Relaxed structures: WPd7Pt

In WPd7Pt, every W atom was replaced by Zr, Mo or Re. Each began in the structure of WPd7Pt, and the atoms and the lattice relaxed within its symmetry.

ZrPd7Pt (Imm2), relaxed in PBEsol (VASP):
{"group": "Imm2", "cell": {"a": 3.918, "b": 8.306, "c": 8.335}, "sites": [["Pd", "2a", 0, 0, 0.3323], ["Pd", "4d", 0, 0.3329, 0.3334], ["Pd", "4d", 0, 0.3333, 0.6667], ["Pd", "4d", 0, 0.3335, 0.0002], ["Pt", "2a", 0, 0, 0.6676], ["Zr", "2a", 0, 0, 0.9996]]}

MoPd7Pt (Imm2), relaxed in PBEsol (VASP):
{"group": "Imm2", "cell": {"a": 3.881, "b": 8.21, "c": 8.224}, "sites": [["Mo", "2a", 0, 0, 0.9976], ["Pd", "2a", 0, 0, 0.329], ["Pd", "4d", 0, 0.3295, 0.0005], ["Pd", "4d", 0, 0.337, 0.3377], ["Pd", "4d", 0, 0.3381, 0.6623], ["Pt", "2a", 0, 0, 0.6724]]}

RePd7Pt (Imm2), relaxed in PBEsol (VASP):
{"group": "Imm2", "cell": {"a": 3.88, "b": 8.197, "c": 8.203}, "sites": [["Pd", "2a", 0, 0, 0.3286], ["Pd", "4d", 0, 0.3289, 0.0007], ["Pd", "4d", 0, 0.3379, 0.3385], ["Pd", "4d", 0, 0.3391, 0.6612], ["Pt", "2a", 0, 0, 0.673], ["Re", "2a", 0, 0, 0.9976]]}

ZrPd7Pt (Imm2), held on the lattice of WPd7Pt, relaxed in r2SCAN (VASP):
{"group": "Imm2", "cell": {"a": 3.93, "b": 8.272, "c": 8.284}, "sites": [["Pd", "2a", 0, 0, 0.332], ["Pd", "4d", 0, 0.3327, 0.3335], ["Pd", "4d", 0, 0.3332, 0.0001], ["Pd", "4d", 0, 0.3336, 0.6667], ["Pt", "2a", 0, 0, 0.6678], ["Zr", "2a", 0, 0, 0.9996]]}

ZrPd7Pt (Imm2), held on the lattice of WPd7Pt, relaxed in PBEsol (VASP):
{"group": "Imm2", "cell": {"a": 3.887, "b": 8.209, "c": 8.223}, "sites": [["Pd", "2a", 0, 0, 0.3324], ["Pd", "4d", 0, 0.3327, 0.3334], ["Pd", "4d", 0, 0.3333, 0.6669], ["Pd", "4d", 0, 0.3335, 0], ["Pt", "2a", 0, 0, 0.6672], ["Zr", "2a", 0, 0, 0.9999]]}
